Relaxed point defects in Sr6HfO8 (Fm-3m)

Each is one defect in a periodic cell, named by the atoms that it adds and removes. Nearby atoms may have rearranged, and its site needn't be the most stable one. Unless it was free, the lattice is the bulk crystal's, which may come from another functional.

O in place of one Hf atom (Hf3O33Sr24, charge -5, atomic moments summing to 0.9 μB), loosely relaxed in r2SCAN:
60
Lattice="0 10.1324 0 -10.1324 0 0 0 0 10.1324" pbc="T T T"
Hf -5.069 5.125 0.009
O -5.071 7.199 0.008
O -7.156 5.086 0.057
O -2.984 5.088 0.058
O -0.001 8.301 0.38
O -5.069 5.121 2.162
Sr -7.697 0.031 2.441
Sr -2.438 0.029 2.443
Sr 0 2.535 2.433
Sr -5.067 7.756 2.373
Sr -5.067 2.521 2.478
O -7.579 2.585 2.538
O -2.554 2.584 2.541
Sr -7.64 5.117 2.488
Sr -2.494 5.116 2.485
O -7.584 7.626 2.569
O -2.55 7.625 2.57
Sr -0.001 7.815 2.697
O -0.002 0.143 2.878
O -0.001 5.147 2.93
O -5.068 0.063 2.97
O -5.068 2.189 5.043
O -0.002 2.998 4.959
O -7.997 5.096 5.042
O -2.135 5.098 5.043
Hf 0 5.078 5.023
O -7.154 0.023 5.067
O -2.981 0.026 5.065
Hf -5.068 0.056 5.065
Sr -7.682 2.512 5.065
Sr -2.456 2.519 5.068
O -0.001 7.189 5.113
Sr -7.537 7.625 5.081
Sr -2.599 7.624 5.083
O -5.068 8.052 5.069
O 0.001 4.931 7.039
O -5.067 0.09 7.156
O -0.001 0.108 7.388
Sr -0.001 7.848 7.488
O -7.583 2.617 7.589
O -2.549 2.615 7.592
Sr -5.065 2.657 7.596
O -7.579 7.667 7.569
O -2.556 7.667 7.57
Sr -7.617 0.063 7.683
Sr -2.518 0.061 7.679
Sr 0 2.482 7.652
Sr -5.067 7.699 7.748
Sr -7.864 5.162 7.818
Sr -2.264 5.163 7.825
O -5.069 5.153 8.036
O -0.009 6.352 9.334
O -7.38 0.041 10.127
O -2.753 0.043 10.125
Sr -7.645 2.49 10.129
Sr -2.492 2.491 10.131
O -0.002 2.686 10.093
O -5.069 3.022 10.117
Sr -7.886 7.669 10.126
Sr -2.249 7.674 10.128

O in place of one Hf atom (Hf3O33Sr24, charge +1, atomic moments summing to 2.4 μB), relaxed in r2SCAN:
60
Lattice="0 10.1324 0 -10.1324 0 0 0 0 10.1324" pbc="T T T"
Sr -2.515 2.614 0.02
O -5.028 2.952 0.01
O -2.935 5.07 0.02
O -5.026 7.177 0.011
Sr -2.525 7.517 0.006
O -1.921 0.013 0.215
O -0.494 0.125 0.489
O -0.22 0.013 1.915
O -5.078 5.065 2.133
Sr -7.538 -0.001 2.518
O -7.635 2.509 2.526
Sr -5.09 2.554 2.539
Sr -0.02 2.616 2.508
Sr -7.606 5.063 2.516
Sr -0.017 7.516 2.521
O -7.637 7.62 2.529
Sr -5.089 7.574 2.544
O -2.547 7.611 2.538
O -2.551 2.515 2.551
Sr -2.568 5.062 2.563
Sr -2.671 10.13 2.668
O -0.024 5.07 2.926
O -5.096 10.13 2.947
O -0.014 2.95 5.021
O -8.027 5.062 5.045
O -0.015 7.176 5.021
O -7.185 10.127 5.044
O -5.072 2.108 5.067
Sr -7.61 2.532 5.064
Sr -2.543 2.555 5.09
O -2.136 5.066 5.074
Hf -0.001 5.06 5.054
Sr -7.609 7.591 5.069
Sr -2.547 7.576 5.079
O -5.074 8.015 5.069
Hf -5.098 10.128 5.093
O -2.954 10.131 5.092
O -0.002 5.063 7.141
O -5.049 10.127 7.181
Sr -2.522 -0.001 7.534
Sr -10.118 7.576 7.545
O -10.114 10.122 7.451
Sr -10.122 2.548 7.558
O -7.598 2.536 7.592
Sr -5.071 2.533 7.605
O -2.533 2.511 7.636
Sr -7.601 5.064 7.597
Sr -2.52 5.064 7.603
O -7.593 7.593 7.595
Sr -5.068 7.591 7.604
O -2.529 7.619 7.627
Sr -7.583 10.13 7.58
O -5.05 5.062 8.022
Sr -7.565 2.546 10.116
O -10.111 2.691 10.105
O -7.149 5.062 10.13
Hf -5.062 5.062 10.13
O -10.096 7.419 10.092
Sr -7.55 7.577 10.118
O -7.468 10.121 10.11

Sr in place of one O atom (Hf4O31Sr25, charge +2), loosely relaxed in r2SCAN:
60
Lattice="0 10.1324 0 -10.1324 0 0 0 0 10.1324" pbc="T T T"
Hf -0.222 -0.001 0.001
O -0.041 2.068 0.001
O -5.057 2.834 0
O -7.175 5.071 0
Hf -5.094 5.062 -0.001
O -2.999 5.068 0.001
O -5.055 7.327 0.001
O -0.043 8.066 0.002
Sr -4.93 10.108 0.003
O -5.089 5.067 2.087
O -0.044 10.131 2.066
O -7.628 2.543 2.542
O -2.552 2.532 2.53
Sr -0.014 2.547 2.545
O -7.63 7.589 2.543
O -2.552 7.602 2.53
Sr -0.016 7.585 2.547
Sr -7.703 0.001 2.629
Sr -5.094 2.596 2.595
Sr -7.636 5.067 2.556
Sr -2.547 5.067 2.566
Sr -5.095 7.53 2.602
Sr -2.489 0.002 2.671
O -5.054 10.13 2.816
O -0.027 5.066 2.947
O -7.172 0.001 5.064
Hf -5.093 0 5.066
O -2.997 -0.001 5.066
O -5.089 2.087 5.065
Sr -7.635 2.558 5.065
Sr -2.547 2.564 5.065
O -0.028 2.948 5.067
O -8.047 5.068 5.066
O -2.152 5.065 5.067
Hf -0.03 5.065 5.066
O -0.026 7.185 5.066
Sr -7.634 7.576 5.065
Sr -2.546 7.567 5.065
O -5.087 8.045 5.066
O -0.028 5.067 7.185
O -5.054 10.13 7.312
Sr -2.488 0.002 7.464
Sr -5.095 2.596 7.535
Sr -5.096 7.532 7.532
Sr -7.699 10.131 7.505
O -7.628 2.542 7.588
O -2.552 2.533 7.599
Sr -0.014 2.547 7.588
Sr -7.636 5.065 7.577
Sr -2.547 5.067 7.568
O -7.63 7.588 7.589
O -2.553 7.602 7.6
Sr -0.016 7.587 7.586
O -5.089 5.067 8.044
O -0.04 -0.001 8.064
O -2.312 0.004 10.128
Sr -7.698 2.628 10.131
Sr -2.49 2.667 10.13
Sr -7.701 7.505 10.131
Sr -2.486 7.458 10.131

Sr in place of one O atom (Hf4O31Sr25, charge +4), loosely relaxed in r2SCAN:
60
Lattice="0 10.1324 0 -10.1324 0 0 0 0 10.1324" pbc="T T T"
Hf -0.389 0.001 -0.001
Sr -2.485 2.709 0.003
Sr -7.711 2.75 0.002
Hf -5.091 5.062 0
O -3.033 5.066 0
Sr -7.709 7.384 0.001
Sr -2.483 7.422 0.003
O -0.005 8.115 -0.001
O -0.006 0 2.015
O -5.101 5.068 2.067
O -7.612 2.495 2.497
O -2.538 2.52 2.522
Sr -0.011 2.551 2.549
O -7.613 7.636 2.497
O -2.539 7.613 2.522
Sr -0.012 7.581 2.55
Sr -5.075 2.606 2.601
Sr -7.62 5.066 2.589
Sr -2.546 5.067 2.579
Sr -5.076 7.527 2.603
Sr -7.713 -0.001 2.749
Sr -2.487 0.001 2.703
O -5.106 0.001 2.779
O -0.008 5.066 2.945
O -7.2 0.001 5.068
Hf -5.09 0.001 5.058
O -5.102 2.068 5.064
Sr -7.621 2.593 5.068
Sr -2.547 2.578 5.069
O -0.01 2.945 5.064
O -8.024 5.068 5.064
O -2.133 5.065 5.065
Hf -0.023 5.065 5.067
O -0.007 7.186 5.065
Sr -7.619 7.543 5.068
Sr -2.545 7.551 5.069
O -5.099 8.066 5.066
O -3.031 10.131 5.063
O -0.009 5.067 7.187
O -5.102 -0.001 7.401
Sr -2.481 0.001 7.417
Sr -7.708 10.13 7.384
Sr -5.076 2.61 7.519
Sr -7.62 5.064 7.539
Sr -5.076 7.523 7.521
O -7.613 2.495 7.638
O -2.539 2.52 7.616
Sr -0.012 2.552 7.579
Sr -2.546 5.067 7.552
O -7.614 7.634 7.637
O -2.538 7.613 7.615
Sr -0.012 7.582 7.58
O -0.005 0.001 8.116
O -5.101 5.067 8.065
O -2.408 -0.001 10.127
O -0.007 2.018 10.13
O -5.107 2.762 10.128
O -7.201 5.067 10.131
O -5.105 7.381 10.129
Sr -4.823 10.124 10.118

Sr in place of one O atom (Hf4O31Sr25, charge -2), loosely relaxed in r2SCAN:
60
Lattice="0 10.1324 0 -10.1324 0 0 0 0 10.1324" pbc="T T T"
O -5.004 5.132 2.073
O -0.063 10.068 2.071
Sr -7.592 2.529 2.528
Sr -4.961 2.532 2.532
O -2.53 2.533 2.533
Sr -0.097 2.538 2.524
Sr -2.534 5.069 2.531
Sr -7.603 5.167 2.534
O -7.596 7.597 2.528
Sr -5.058 7.6 2.531
O -2.53 7.6 2.529
Sr -0.001 7.602 2.531
Sr -7.596 10.026 2.527
Sr -2.531 10.131 2.53
O -0.063 5.133 2.983
O -5.001 10.069 2.983
O -5.002 2.08 5.127
Sr -2.531 2.533 5.066
O -0.063 2.992 5.127
O -8.052 5.133 5.129
O -2.151 5.087 5.083
Hf -0.005 5.074 5.069
O -0.018 7.221 5.082
Sr -7.601 7.603 5.065
Sr -2.533 7.6 5.061
O -5.048 7.98 5.083
O -7.141 10.07 5.129
Hf -5.058 10.127 5.069
O -2.912 10.114 5.082
Sr -7.594 2.54 5.164
O -0.018 5.087 7.217
O -5.047 10.113 7.217
Sr -2.533 0.001 7.597
O -7.597 2.529 7.595
Sr -5.059 2.533 7.596
O -2.531 2.534 7.597
Sr -0.002 2.533 7.593
Sr -7.6 5.068 7.597
Sr -2.533 5.067 7.597
Sr -10.13 7.6 7.597
O -7.597 7.598 7.594
Sr -5.064 7.6 7.597
O -2.532 7.6 7.596
Sr -7.599 10.125 7.596
O -5.047 5.087 7.973
O -0.017 10.114 7.973
Sr -7.603 2.533 10.026
O -0.062 2.079 10.061
Sr -2.533 2.533 10.129
O -5.004 2.99 10.064
O -7.143 5.132 10.065
Hf -5.059 5.073 10.122
O -2.912 5.087 10.109
O -5.047 7.221 10.11
Sr -7.6 7.601 10.122
Sr -2.533 7.599 10.129
O -0.018 7.98 10.11
O -8.05 10.071 10.063
O -2.15 10.112 10.109
Hf -0.004 10.126 10.121

Sr in place of one O atom (Hf4O31Sr25, charge -4), loosely relaxed in r2SCAN:
60
Lattice="0 10.1324 0 -10.1324 0 0 0 0 10.1324" pbc="T T T"
O -4.983 5.148 2.04
O -0.076 10.054 2.045
Sr -2.529 -0.001 2.53
Sr -7.6 2.542 2.535
Sr -4.957 2.532 2.528
O -2.533 2.527 2.54
Sr -0.107 2.545 2.517
Sr -2.533 5.068 2.529
Sr -7.598 5.176 2.53
O -7.606 7.6 2.535
Sr -5.065 7.598 2.531
O -2.533 7.6 2.529
Sr -0.002 7.601 2.53
Sr -7.586 10.026 2.518
O -0.083 5.155 3.02
O -4.975 10.048 3.02
O -4.976 2.045 5.147
Sr -2.529 2.534 5.067
O -0.075 3.016 5.143
O -2.155 5.093 5.096
Hf -0.014 5.082 5.08
O -8.086 5.155 5.15
O -0.025 7.226 5.093
Sr -7.597 7.601 5.062
Sr -2.532 7.598 5.059
O -5.038 7.975 5.098
O -7.116 10.055 5.143
Hf -5.051 10.116 5.08
O -2.907 10.105 5.091
Sr -7.585 2.545 5.167
O -0.03 5.093 7.223
O -5.038 10.099 7.223
Sr -2.533 0.004 7.597
O -7.61 2.527 7.592
Sr -5.066 2.534 7.595
O -2.534 2.535 7.598
Sr -0.006 2.534 7.594
Sr -7.597 5.069 7.597
Sr -2.532 5.065 7.597
Sr -10.129 7.598 7.598
O -7.598 7.6 7.596
Sr -5.066 7.598 7.598
O -2.533 7.598 7.598
Sr -7.597 10.131 7.594
O -5.032 5.098 7.968
O -0.026 10.104 7.968
O -0.081 2.045 10.037
Sr -7.596 2.533 10.018
O -4.983 3.022 10.044
O -7.111 5.148 10.045
O -8.086 10.048 10.038
Sr -2.531 2.533 10.131
Hf -5.051 5.082 10.114
O -2.907 5.097 10.095
O -5.035 7.226 10.097
Sr -7.599 7.598 10.128
Sr -2.534 7.598 10.131
O -0.032 7.976 10.102
O -2.156 10.1 10.102
Hf -0.014 10.117 10.113

Sr in place of one O atom (Hf4O31Sr25, charge +3, atomic moments summing to 0.2 μB), loosely relaxed in r2SCAN:
60
Lattice="0 10.1324 0 -10.1324 0 0 0 0 10.1324" pbc="T T T"
Hf -0.334 -0.001 -0.001
O -0.023 2.039 0
O -7.194 5.069 0.001
O -3.02 5.066 0.001
O -0.022 8.094 0.001
O -0.023 0 2.037
O -5.096 5.068 2.076
O -7.617 2.519 2.519
O -2.547 2.527 2.525
Sr -0.012 2.549 2.547
O -7.619 7.611 2.52
O -2.547 7.606 2.526
Sr -0.013 7.584 2.547
Sr -5.085 2.605 2.602
Sr -7.632 5.065 2.573
Sr -2.549 5.066 2.575
Sr -5.086 7.525 2.605
Sr -2.485 0.001 2.688
Sr -7.693 10.131 2.673
O -5.074 0 2.821
O -0.023 5.066 2.946
O -7.192 0.001 5.069
Hf -5.099 0 5.052
O -5.097 2.077 5.067
Sr -7.633 2.575 5.066
Sr -2.549 2.571 5.065
O -0.024 2.946 5.066
O -8.027 5.068 5.066
O -2.133 5.065 5.067
Hf -0.013 5.066 5.066
O -0.021 7.186 5.066
Sr -7.631 7.56 5.066
Sr -2.547 7.558 5.066
O -5.094 8.056 5.068
O -3.02 10.131 5.066
O -0.024 5.066 7.186
Sr -2.482 0.002 7.438
O -5.071 10.131 7.379
Sr -5.083 2.607 7.522
Sr -5.085 7.523 7.523
Sr -7.688 10.13 7.46
O -7.617 2.519 7.611
O -2.545 2.528 7.605
Sr -0.011 2.548 7.585
Sr -7.633 5.064 7.56
Sr -2.548 5.067 7.56
O -7.62 7.61 7.611
O -2.545 7.606 7.605
Sr -0.012 7.585 7.584
O -0.021 0 8.095
O -5.096 5.067 8.054
O -2.373 0 10.13
Sr -7.69 2.673 10.13
Sr -2.484 2.69 10.13
O -5.075 2.805 10.131
Hf -5.099 5.061 10.129
O -5.073 7.356 10.131
Sr -2.483 7.439 10.131
Sr -7.688 7.461 10.131
Sr -4.9 10.117 10.097

Sr in place of one O atom (Hf4O31Sr25, charge +1, atomic moments summing to 0.4 μB), relaxed in r2SCAN:
60
Lattice="0 10.1324 0 -10.1324 0 0 0 0 10.1324" pbc="T T T"
O -0.045 2.067 0.004
O -5.094 2.888 0.045
O -2.98 5.048 0.001
Sr -4.985 10.117 0.004
O -2.274 10.086 0.047
Hf -0.215 10.122 0.011
O -0.014 0.003 2.085
O -5.085 5.094 2.096
O -2.56 2.531 2.539
Sr -0.023 2.548 2.536
O -7.629 2.551 2.54
Sr -7.631 5.076 2.549
Sr -5.108 7.584 2.548
O -2.548 7.602 2.53
Sr -0.017 7.588 2.543
Sr -7.655 0 2.6
Sr -5.099 2.612 2.608
Sr -2.553 5.068 2.552
O -7.654 7.574 2.558
Sr -2.484 0.001 2.663
O -5.028 0.042 2.852
O -0.028 5.069 2.944
O -7.175 0.006 5.043
O -5.085 8.036 5.038
Hf -5.083 0.001 5.069
O -2.98 0 5.086
O -5.089 2.098 5.091
Sr -7.627 2.556 5.068
Sr -2.552 2.56 5.076
O -0.026 2.951 5.062
O -8.042 5.07 5.062
O -2.146 5.07 5.063
Hf -0.025 5.068 5.064
O -0.028 7.187 5.064
Sr -7.632 7.583 5.055
Sr -2.552 7.58 5.064
O -0.027 5.07 7.182
O -5.094 10.086 7.251
Sr -7.699 0.001 7.485
Sr -2.536 0.008 7.532
Sr -5.098 7.522 7.519
O -7.654 2.546 7.585
Sr -5.099 2.535 7.598
Sr -0.03 2.544 7.589
O -2.531 2.556 7.577
Sr -7.628 5.063 7.577
Sr -2.552 5.056 7.573
O -7.629 7.593 7.581
O -2.559 7.592 7.6
Sr -0.023 7.595 7.586
O -5.09 5.041 8.033
O -0.045 10.129 8.066
Sr -7.698 2.648 10.13
Sr -2.537 2.6 10.124
O -7.178 5.091 10.126
Hf -5.083 5.06 10.13
O -5.029 7.282 10.089
Sr -7.653 7.532 10.131
Sr -2.484 7.471 10.131
O -0.014 8.048 10.131

Sr in place of one O atom (Hf4O31Sr25, charge -1, atomic moments summing to 0.5 μB), loosely relaxed in r2SCAN:
60
Lattice="0 10.1324 0 -10.1324 0 0 0 0 10.1324" pbc="T T T"
O -5.018 5.108 2.082
O -0.046 10.079 2.079
Sr -7.587 2.527 2.52
Sr -4.898 2.535 2.531
O -2.512 2.531 2.531
Sr -0.125 2.532 2.531
Sr -2.53 5.085 2.533
O -7.595 7.604 2.528
Sr -5.048 7.6 2.53
O -2.534 7.6 2.53
Sr -0.015 7.601 2.532
Sr -7.593 9.997 2.495
Sr -2.528 10.112 2.528
Sr -7.592 5.212 2.565
O -0.044 5.119 2.975
O -5.019 10.097 2.974
O -5.02 2.09 5.1
Sr -2.528 2.536 5.083
O -0.045 2.983 5.117
O -8.05 5.133 5.129
O -2.143 5.08 5.077
Hf -0.009 5.078 5.074
O -0.019 7.213 5.077
Sr -7.606 7.614 5.077
Sr -2.534 7.601 5.068
O -5.053 7.992 5.075
O -7.146 10.087 5.111
Hf -5.062 10.125 5.071
O -2.921 10.122 5.074
Sr -7.592 2.57 5.203
O -0.018 5.079 7.21
O -5.053 10.123 7.206
O -7.596 2.531 7.598
Sr -5.048 2.535 7.596
O -2.534 2.533 7.597
Sr -0.016 2.533 7.594
Sr -7.604 5.083 7.609
Sr -2.534 5.071 7.6
O -7.601 7.599 7.594
Sr -5.065 7.599 7.598
O -2.534 7.599 7.597
Sr -0.005 7.598 7.598
Sr -7.606 10.115 7.582
Sr -2.534 10.126 7.594
O -5.053 5.078 7.984
O -0.02 10.12 7.98
Sr -7.593 2.5 9.99
O -0.044 2.088 10.075
Sr -2.53 2.531 10.11
O -5.019 2.98 10.089
O -7.148 5.114 10.081
Hf -5.062 5.075 10.121
O -2.921 5.077 10.118
O -5.053 7.21 10.118
Sr -7.606 7.587 10.11
Sr -2.534 7.596 10.124
O -0.019 7.988 10.117
O -8.05 10.068 10.062
O -2.144 10.12 10.115
Hf -0.01 10.121 10.117

Sr in place of one O atom (Hf4O31Sr25, charge -3, atomic moments summing to 0.3 μB), relaxed in r2SCAN:
60
Lattice="0 10.1324 0 -10.1324 0 0 0 0 10.1324" pbc="T T T"
Sr -2.533 7.599 -0.001
O -4.989 5.141 2.055
O -0.071 10.059 2.059
Sr -7.595 2.536 2.526
Sr -4.958 2.531 2.531
O -2.533 2.53 2.532
Sr -0.107 2.542 2.521
Sr -2.532 5.073 2.531
Sr -7.599 5.179 2.531
O -7.603 7.602 2.534
Sr -5.06 7.598 2.53
O -2.532 7.601 2.532
Sr -0.006 7.6 2.53
Sr -7.588 10.028 2.52
Sr -2.53 10.127 2.53
O -0.075 5.146 3.003
O -4.985 10.056 3.003
O -4.986 2.061 5.14
Sr -2.531 2.534 5.067
O -0.071 3.002 5.138
O -8.07 5.145 5.141
O -2.159 5.088 5.09
Hf -0.011 5.077 5.075
O -0.02 7.229 5.086
Sr -7.597 7.6 5.069
Sr -2.532 7.599 5.064
O -5.043 7.973 5.088
O -7.129 10.06 5.136
Hf -5.054 10.121 5.075
O -2.903 10.111 5.086
Sr -7.589 2.542 5.168
O -0.024 5.088 7.226
O -5.043 10.107 7.226
Sr -2.533 0.001 7.597
O -7.603 2.531 7.595
Sr -5.059 2.533 7.597
O -2.532 2.534 7.595
Sr -0.007 2.534 7.595
Sr -7.598 5.075 7.596
Sr -2.533 5.067 7.598
O -7.6 7.602 7.597
Sr -5.067 7.599 7.597
O -2.535 7.599 7.599
Sr 0 7.599 7.597
Sr -7.598 10.127 7.594
O -5.04 5.091 7.965
O -0.021 10.11 7.964
O -0.074 2.061 10.048
Sr -7.599 2.53 10.02
O -8.07 10.056 10.047
Sr -2.532 2.533 10.122
O -4.99 3.006 10.052
O -7.126 5.141 10.051
Hf -5.055 5.077 10.117
O -2.904 5.091 10.104
O -5.041 7.228 10.103
Sr -7.598 7.598 10.125
O -0.023 7.973 10.106
O -2.159 10.108 10.107
Hf -0.01 10.121 10.117

Sr in place of one Hf atom (Hf3O32Sr25, charge -2), loosely relaxed in r2SCAN:
60
Lattice="0 10.1324 0 -10.1324 0 0 0 0 10.1324" pbc="T T T"
Sr -7.609 2.527 0.008
Sr -2.523 7.599 -0.001
O -2.487 10.128 -0.001
O -5.067 5.063 2.125
Sr -7.604 0.005 2.522
Sr -2.526 0.004 2.527
Sr -10.131 2.526 2.523
Sr -5.067 2.508 2.51
O -2.548 2.552 2.536
Sr -7.621 5.069 2.507
Sr -2.511 5.074 2.511
O -7.595 7.589 2.54
Sr -5.076 7.616 2.511
O -2.559 7.59 2.545
Sr -0.012 7.601 2.524
O -10.131 10.129 2.479
O -7.584 2.551 2.555
O 0 5.064 2.961
O -5.065 10.129 2.96
O -7.167 0.003 5.061
Hf -5.068 -0.001 5.061
O -5.068 2.127 5.062
Sr -7.625 2.514 5.075
Sr -2.512 2.504 5.055
O -0.003 2.964 5.062
O -8.007 5.069 5.062
O -2.131 5.061 5.064
Hf -0.003 5.064 5.062
O -10.13 7.164 5.063
Sr -7.621 7.625 5.06
Sr -2.509 7.614 5.063
O -5.066 8.004 5.064
O -2.967 10.126 5.065
O 0 5.063 7.163
O -5.066 10.13 7.163
Sr -2.527 0.016 7.604
O -7.587 2.538 7.593
Sr -5.069 2.511 7.617
Sr -0.003 2.524 7.602
O -2.551 2.562 7.575
Sr -7.621 5.056 7.617
Sr -2.511 5.083 7.618
O -7.585 7.576 7.578
Sr -5.068 7.617 7.618
O -2.549 7.601 7.583
Sr 0.001 7.602 7.603
Sr -7.607 10.123 7.601
O -0.001 10.129 7.64
O -5.066 5.065 7.999
Sr -0.004 0.001 10.127
Sr -2.529 2.523 10.12
O -0.003 2.484 10.128
O -5.068 2.965 10.129
O -7.168 5.065 10.129
Hf -5.069 5.066 10.128
O -2.968 5.062 10.13
O -5.063 7.167 10.13
O -10.128 7.65 10.13
Sr -7.602 7.603 10.124
O -7.649 10.131 10.127

Hf in place of one O atom (Hf5O31Sr24, charge +2, atomic moments summing to 1 μB), loosely relaxed in r2SCAN:
60
Lattice="0 10.1324 0 -10.1324 0 0 0 0 10.1324" pbc="T T T"
Sr -7.729 7.5 0.004
Sr -2.51 7.533 0.004
O -5.068 8.079 0.137
O -5.114 5.05 2.032
O -0.039 10.114 2.041
O -7.685 2.548 2.546
Sr -5.139 2.468 2.457
O -2.578 2.518 2.515
Sr -0.056 2.536 2.53
Sr -7.66 5.047 2.547
Sr -2.576 5.038 2.538
O -7.643 7.579 2.54
O -2.582 7.578 2.537
Sr -2.557 10.115 2.508
Sr -7.711 0.002 2.567
Sr -5.116 7.487 2.609
Sr -0.043 7.579 2.553
O -0.052 5.06 2.937
O -5.118 10.003 2.888
Hf -5.107 10.107 4.831
O -5.114 2.033 5.046
Sr -7.659 2.549 5.044
Sr -2.575 2.542 5.035
O -0.052 2.942 5.057
O -8.064 5.062 5.059
O -2.17 5.062 5.059
Hf -0.053 5.055 5.051
O -0.047 7.179 5.062
Sr -7.665 7.573 5.069
Sr -2.557 7.58 5.069
O -7.165 10.117 5.083
O -3.049 10.121 5.075
O -5.11 8.063 5.162
O -0.047 5.066 7.175
Sr -7.724 0.007 7.503
Sr -2.513 0.006 7.531
Sr -5.114 2.611 7.49
O -7.638 2.541 7.577
O -2.581 2.538 7.575
Sr -0.042 2.556 7.576
Sr -7.665 5.071 7.569
Sr -2.556 5.072 7.576
O -7.642 7.596 7.594
Sr -5.116 7.6 7.595
O -2.586 7.608 7.603
Sr -0.041 7.575 7.57
O -0.016 10.122 8.017
O -5.073 0.14 8.099
O -5.111 5.169 8.055
O -5.111 2.911 10.002
Hf -5.255 10.027 10.04
O -0.035 2.046 10.11
Sr -2.56 2.514 10.112
Sr -7.702 2.57 10.131
Hf -5.106 4.851 10.102
O -7.169 5.088 10.115
O -3.047 5.083 10.116
O -0.016 8.023 10.118
O -2.175 10.062 10.056
Hf -0.194 10.105 10.1

Hf in place of one O atom (Hf5O31Sr24, charge +4), relaxed in r2SCAN:
60
Lattice="0 10.1324 0 -10.1324 0 0 0 0 10.1324" pbc="T T T"
O -2.554 0.05 0.046
O -5.006 2.68 0.001
Sr -7.686 7.521 0.003
Sr -2.507 7.454 0.002
O -5.008 8.177 0.059
O -5.083 5.05 2.01
O -0.03 10.124 2.009
O -7.616 2.521 2.524
O -2.551 2.523 2.523
Sr -7.645 5.055 2.542
Sr -5.084 7.491 2.549
O -7.611 7.594 2.514
O -2.556 7.597 2.526
Sr -5.087 2.608 2.611
Sr -0.008 2.563 2.562
Sr -2.53 5.062 2.572
Sr -0.015 7.555 2.553
Sr -7.719 10.123 2.556
O -5.009 0.003 2.692
Sr -2.421 10.127 2.682
O -0.024 5.058 2.936
Hf -5.081 10.115 4.71
O -5.082 2.015 5.05
O -7.113 10.122 5.038
Sr -7.644 2.548 5.057
Sr -2.529 2.572 5.063
O -0.023 2.937 5.058
O -8.036 5.059 5.057
O -2.146 5.058 5.058
Hf -0.015 5.064 5.063
O -0.024 7.181 5.061
Sr -2.547 7.546 5.067
Sr -7.632 7.567 5.063
O -5.085 8.09 5.067
O -3.053 10.124 5.069
O -0.025 5.06 7.18
Sr -7.693 -0.001 7.51
Sr -2.501 0.002 7.45
Sr -5.084 2.55 7.485
Sr -2.547 5.067 7.546
O -7.611 2.511 7.596
O -2.554 2.526 7.598
Sr -0.014 2.556 7.555
Sr -7.632 5.06 7.569
O -7.601 7.619 7.623
Sr -5.085 7.568 7.567
O -2.568 7.608 7.61
Sr -0.022 7.567 7.571
O -5.085 5.064 8.093
O -0.06 10.125 8.097
O -5.007 0.06 8.163
O -0.027 2.009 10.124
Sr -7.719 2.555 10.126
Sr -2.415 2.683 10.127
Hf -5.082 4.702 10.115
O -7.113 5.041 10.12
O -3.056 5.069 10.123
O -0.062 8.093 10.127
Hf -4.863 10.081 10.065
Hf -0.373 10.124 10.126

Hf in place of one O atom (Hf5O31Sr24, charge +6), loosely relaxed in r2SCAN:
60
Lattice="0 10.1324 0 -10.1324 0 0 0 0 10.1324" pbc="T T T"
O -2.58 0.039 0.041
Sr -2.532 7.394 0.007
Hf -4.61 0.129 0.101
O -5.024 2.504 0.084
O -5.074 8.383 0.168
O -0.006 10.102 1.948
O -5.103 5.062 1.977
O -5.021 0.085 2.526
O -7.597 2.468 2.468
O -2.539 2.511 2.507
Sr -5.075 7.488 2.52
Sr -0.014 7.518 2.549
O -7.602 7.618 2.474
O -2.549 7.618 2.513
Sr -0.007 2.565 2.569
Sr -7.644 5.053 2.57
Sr -2.532 5.07 2.582
Sr -7.799 10.108 2.648
Sr -5.068 2.678 2.681
Sr -2.331 10.129 2.747
O -0.018 5.04 2.923
Hf -5.084 10.123 4.622
O -0.016 2.924 5.041
O -8.027 5.047 5.046
O -2.144 5.05 5.049
O -7.128 10.124 4.986
O -3.085 10.127 5.033
O -5.101 1.982 5.062
Sr -7.642 2.571 5.054
Sr -2.528 2.581 5.069
Hf -0.022 5.064 5.063
O -0.014 7.17 5.052
Sr -7.604 7.524 5.056
Sr -2.573 7.526 5.07
O -5.097 8.135 5.06
O -0.015 5.05 7.171
Sr -2.522 0.012 7.395
Sr -7.708 10.127 7.38
Sr -5.075 2.521 7.481
Sr -0.016 2.549 7.52
Sr -7.602 5.058 7.527
Sr -2.576 5.071 7.525
O -7.601 2.473 7.621
O -2.549 2.518 7.617
O -7.591 7.648 7.644
Sr -5.092 7.648 7.649
O -2.591 7.633 7.633
Sr -0.03 7.553 7.56
O -5.099 5.054 8.14
O -0.042 10.108 8.102
O -5.033 0.165 8.349
O -0.006 1.948 10.106
Sr -7.805 2.649 10.107
Sr -2.324 2.747 10.125
Hf -5.087 4.614 10.123
O -7.127 4.985 10.124
O -3.09 5.03 10.127
Sr -7.695 7.385 10.123
O -0.05 8.095 10.113
Hf -0.445 10.086 10.089
